Relaxed structures: Fm-3m K2S(111) on Immm CsS(010)

2 cells of K2S(111) on 1 of CsS(010), with [10-1] along [100]; the film is strained by −1.5% and −1.5% in the plane and +1.4% along its normal. The learned potential PET-MAD placed the film on the substrate, for up to three pairs of terminations. DFT then relaxed up to 6 Å on each side of the interface, with the rest of the substrate held and the rest of the film rigid, and the same atoms of each slab alone.

The interface (10 Cs, 20 K and 20 S atoms), relaxed in r2SCAN+rVV10:
50
Lattice="5.1318 0 0 0 8.8855 0 0 0 51.2" pbc="T T F"
S 2.574 4.446 6.533
Cs 0.009 2.439 7.463
Cs 0.008 6.444 7.47
S 2.571 4.436 8.653
S 0.001 8.881 10.045
Cs 2.568 2.075 11.153
Cs 2.572 6.81 11.157
S 0 0 12.162
S 2.566 4.443 13.722
Cs 0 2.35 14.775
Cs 0 6.535 14.775
S 2.566 4.443 15.828
S 0 0 17.387
Cs 2.562 2.086 18.431
Cs 2.561 6.796 18.411
S 5.128 0.011 19.5
S 2.496 4.337 20.952
Cs 5.065 6.483 21.931
Cs 5.06 2.397 22.32
S 2.492 4.532 23.066
K 2.472 0.887 25.349
K 5.034 5.232 25.276
S 5.037 2.291 26.289
S 2.467 6.823 26.347
K 2.469 3.845 27.403
K 5.034 8.238 27.461
K 5.032 2.341 29.53
K 2.465 6.796 29.552
S 2.466 3.829 30.627
S 5.032 8.272 30.627
K 2.465 0.867 31.724
K 5.031 5.309 31.724
K 2.466 3.828 33.842
K 5.031 8.271 33.842
S 2.466 0.867 34.939
S 5.032 5.31 34.939
K 5.031 2.348 36.036
K 2.465 6.79 36.036
K 2.466 0.866 38.154
K 5.031 5.309 38.154
S 5.032 2.348 39.252
S 2.466 6.791 39.252
K 2.465 3.828 40.326
K 5.031 8.271 40.326
K 5.045 2.354 42.432
K 2.479 6.797 42.432
S 2.477 3.834 43.544
S 5.043 8.277 43.544
K 2.474 0.872 44.649
K 5.04 5.315 44.649

The strained slab of Fm-3m K2S(111) alone (20 K and 10 S atoms), relaxed in r2SCAN+rVV10:
30
Lattice="5.1318 0 0 0 8.8855 0 0 0 33.6" pbc="T T F"
K 2.458 0.874 7.089
K 5.024 5.317 7.089
S 5.024 2.353 8.192
S 2.458 6.796 8.192
K 2.459 3.835 9.307
K 5.025 8.277 9.307
K 5.027 2.353 11.411
K 2.461 6.796 11.411
S 2.461 3.833 12.489
S 5.026 8.276 12.489
K 2.46 0.871 13.587
K 5.026 5.313 13.587
K 2.46 3.832 15.704
K 5.026 8.275 15.704
S 2.461 0.871 16.802
S 5.026 5.314 16.802
K 5.026 2.352 17.899
K 2.46 6.794 17.899
K 2.46 0.87 20.017
K 5.026 5.313 20.017
S 5.026 2.352 21.114
S 2.461 6.795 21.114
K 2.46 3.832 22.189
K 5.026 8.275 22.189
K 5.04 2.358 24.295
K 2.474 6.801 24.295
S 2.472 3.838 25.407
S 5.037 8.28 25.407
K 2.469 0.876 26.511
K 5.035 5.319 26.511
